Relaxed crystal structures

Sr3WP4 (R3m), relaxed in r2SCAN:
{"group": "R3m", "cell": {"a": 9.737, "c": 7.976}, "sites": [["Sr", "9b", 0.1505, 0.8495, 0], ["W", "3a", 0, 0, 0.5237], ["P", "3a", 0, 0, 0.2246], ["P", "9b", 0.1285, 0.8715, 0.6043]]}

Sr3WP4 (Pnma), relaxed in r2SCAN:
{"group": "Pnma", "cell": {"a": 8.878, "b": 10.308, "c": 9.132}, "sites": [["Sr", "8d", -0.0576, 0.0494, 0.2053], ["Sr", "4c", 0.1287, 0.25, 0.5791], ["W", "4c", 0.2162, 0.25, 0.0144], ["P", "4c", 0.98, 0.25, 0.9128], ["P", "4c", 0.1912, 0.25, 0.2623], ["P", "8d", 0.3408, 0.0636, 0.9521]]}

Sr3WP4 (P-421c), relaxed in r2SCAN:
{"group": "P-42_1c", "cell": {"a": 7.425, "c": 7.738}, "sites": [["Sr", "4d", 0, 0.5, 0.4096], ["Sr", "2a", 0, 0, 0], ["W", "2b", 0, 0, 0.5], ["P", "8e", 0.2915, 0.3512, 0.1675]]}

Sr3WP4 (Pbca), relaxed in r2SCAN:
{"group": "Pbca", "cell": {"a": 12.89, "b": 11.254, "c": 12.169}, "sites": [["Sr", "8c", 0.2644, 0.296, 0.8948], ["Sr", "8c", 0.9747, 0.363, 0.3453], ["Sr", "8c", 0.8642, 0.4765, 0.9049], ["W", "8c", 0.1092, 0.1823, 0.1202], ["P", "8c", 0.9831, 0.3111, 0.0623], ["P", "8c", 0.2557, 0.2875, 0.1575], ["P", "8c", 0.0614, 0.0953, 0.2811], ["P", "8c", 0.1532, 0.048, 0.9838]]}

Sr3WP4 (P21/c), relaxed in r2SCAN:
{"group": "P2_1/c", "cell": {"a": 7.413, "b": 11.251, "c": 11.787, "beta": 115.3}, "sites": [["Sr", "4e", 0.5674, 0.1943, 0.0043], ["Sr", "4e", 0.9555, 0.3638, 0.3308], ["Sr", "4e", 0.6854, 0.4944, 0.8836], ["W", "4e", 0.2523, 0.1801, 0.1817], ["P", "4e", 0.988, 0.3083, 0.0748], ["P", "4e", 0.5445, 0.2795, 0.2417], ["P", "4e", 0.2435, 0.1013, 0.357], ["P", "4e", 0.2829, 0.0309, 0.0602]]}

Sr3WP4 (R3c), relaxed in r2SCAN:
{"group": "R3c", "cell": {"a": 11.072, "c": 11.963}, "sites": [["Sr", "18b", 0.2106, 0.89, 0], ["W", "6a", 0, 0, 0.1831], ["P", "6a", 0, 0, -0.005], ["P", "18b", 0.0793, 0.8514, 0.2407]]}

Sr3WP4 (P63), relaxed in r2SCAN:
{"group": "P6_3", "cell": {"a": 9.622, "c": 6.163}, "sites": [["Sr", "6c", 0.3644, 0.3118, 0.09], ["W", "2b", "1/3", "2/3", 0.1771], ["P", "2b", "1/3", "2/3", 0.538], ["P", "6c", 0.1142, 0.4157, 0.0892]]}

Sr3WP4 (P21/c), relaxed in r2SCAN:
{"group": "P2_1/c", "cell": {"a": 9.139, "b": 8.568, "c": 13.713, "beta": 124.69}, "sites": [["Sr", "4e", 0.1019, 0.113, 0.1948], ["Sr", "4e", 0.2893, 0.0723, 0.5604], ["Sr", "4e", 0.3862, 0.6118, 0.5651], ["W", "4e", 0.2771, 0.692, 0.2572], ["P", "4e", 0.0644, 0.7292, 0.5656], ["P", "4e", 0.2136, 0.0427, 0.8044], ["P", "4e", 0.3192, 0.6274, 0.8921], ["P", "4e", 0.4623, 0.1575, 0.2292]]}

Sr3WP4 (C2/m), relaxed in r2SCAN:
{"group": "C2/m", "cell": {"a": 7.761, "b": 13.415, "c": 8.671, "beta": 105.89}, "sites": [["Sr", "4g", 0, 0.2652, 0], ["Sr", "4h", 0, 0.2114, 0.5], ["Sr", "4i", 0.5493, 0, 0.2798], ["W", "4i", 0.0941, 0, 0.1665], ["P", "4i", 0.2183, 0, 0.9387], ["P", "8j", 0.2583, 0.1557, 0.2596], ["P", "4i", 0.1117, 0, 0.4536]]}

Sr3WP4 (P21/c), relaxed in r2SCAN+rVV10:
{"group": "P2_1/c", "cell": {"a": 9.072, "b": 8.536, "c": 13.643, "beta": 124.75}, "sites": [["Sr", "4e", 0.1019, 0.1142, 0.1969], ["Sr", "4e", 0.2883, 0.072, 0.5605], ["Sr", "4e", 0.3823, 0.6069, 0.5637], ["W", "4e", 0.2762, 0.6929, 0.2563], ["P", "4e", 0.0605, 0.7255, 0.5646], ["P", "4e", 0.213, 0.0439, 0.8024], ["P", "4e", 0.3203, 0.6288, 0.8939], ["P", "4e", 0.4627, 0.1594, 0.2314]]}
